Relaxed surfaces of NaSbSr2Te (P4/nmm)

Miller indices refer to the conventional cell with roughly a = 4.8 Å, c = 14.8 Å. A slab's termination, or an adsorbate's site, needn't be the most stable one. Unless it was free, the lattice is the bulk crystal's, which may come from another functional.

A (001) slab (2 Na, 2 Sb, 4 Sr and 2 Te atoms), relaxed in r2SCAN+rVV10:
10
Lattice="4.7545 0 0 0 4.7545 0 0 0 27.3657" pbc="T T F"
Te 3.566 3.566 7.653
Sr 1.189 1.189 8.067
Sr 3.566 3.566 10.871
Sb 1.189 1.189 11.541
Na 3.566 1.189 13.683
Na 1.189 3.566 13.683
Sb 3.566 3.566 15.825
Sr 1.189 1.189 16.494
Sr 3.566 3.566 19.299
Te 1.189 1.189 19.712

A (110) slab (8 Na, 8 Sb, 16 Sr and 8 Te atoms), relaxed in r2SCAN+rVV10:
40
Lattice="6.7238 0 0 0 15.0334 0 0 0 28.8477" pbc="T T F"
Na 1.681 0 7.652
Sb 3.23 2.218 9.286
Sb 0.132 12.816 9.286
Te 6.68 6.017 9.375
Te 3.406 9.016 9.375
Sr 6.606 2.859 9.529
Sr 3.305 5.702 9.488
Sr 0.057 9.332 9.488
Sr 3.48 12.175 9.529
Na 5.043 0 10.817
Na 1.681 0 11
Sb 6.67 2.126 12.748
Sr 3.31 2.751 12.715
Sr 6.7 5.735 12.731
Sr 3.386 9.298 12.731
Sr 0.052 12.282 12.715
Sb 3.415 12.907 12.748
Te 3.341 5.957 12.78
Te 0.021 9.076 12.78
Na 5.043 0 14.395
Na 1.681 0 14.453
Sb 3.308 2.126 16.099
Sr 6.672 2.751 16.132
Sr 3.338 5.735 16.117
Te 6.703 5.957 16.067
Te 3.383 9.076 16.067
Sr 0.024 9.298 16.117
Sr 3.414 12.282 16.132
Sb 0.054 12.907 16.099
Na 5.043 0 17.848
Na 1.681 0 18.031
Sr 3.244 2.859 19.318
Sr 0.118 12.175 19.318
Sr 6.667 5.702 19.36
Sr 3.419 9.332 19.36
Te 3.318 6.017 19.472
Te 0.044 9.016 19.472
Sb 6.592 2.218 19.562
Sb 3.494 12.816 19.562
Na 5.043 0 21.196

A (111) slab (8 Na, 8 Sb, 16 Sr and 8 Te atoms), relaxed in r2SCAN+rVV10:
40
Lattice="6.7238 0 0 3.3619 15.4048 0 0 0 27.5841" pbc="T T F"
Sb 6.724 1.951 7.723
Sr 3.362 2.461 7.884
Sr 6.724 5.2 8.577
Te 3.362 5.565 8.554
Na 4.869 14.75 8.613
Na 8.579 14.75 8.613
Te 6.724 8.48 9.225
Sr 3.362 8.732 9.389
Sb 3.362 12.218 9.928
Sr 6.724 11.504 10.093
Sb 3.362 0.882 10.859
Sr 6.724 1.634 11.051
Sr 3.362 4.53 11.717
Te 6.724 4.733 11.864
Na 5.018 13.935 12.072
Na 8.43 13.935 12.072
Sr 6.724 7.979 12.544
Te 3.362 7.78 12.561
Sr 3.362 10.901 13.266
Sb 6.724 11.497 13.371
Sb 6.724 0.239 14.213
Sr 3.362 0.835 14.319
Sr 6.724 3.757 15.04
Te 3.362 3.956 15.023
Na 5.068 13.206 15.512
Na 8.38 13.206 15.512
Te 6.724 7.003 15.72
Sr 3.362 7.206 15.867
Sr 6.724 10.103 16.533
Sb 3.362 10.854 16.725
Sr 6.724 0.232 17.491
Sb 6.724 14.923 17.656
Sr 3.362 3.005 18.195
Te 6.724 3.256 18.359
Te 3.362 6.171 19.03
Sr 6.724 6.536 19.007
Na 5.217 12.391 18.971
Na 8.231 12.391 18.971
Sr 3.362 9.275 19.701
Sb 6.724 9.785 19.861
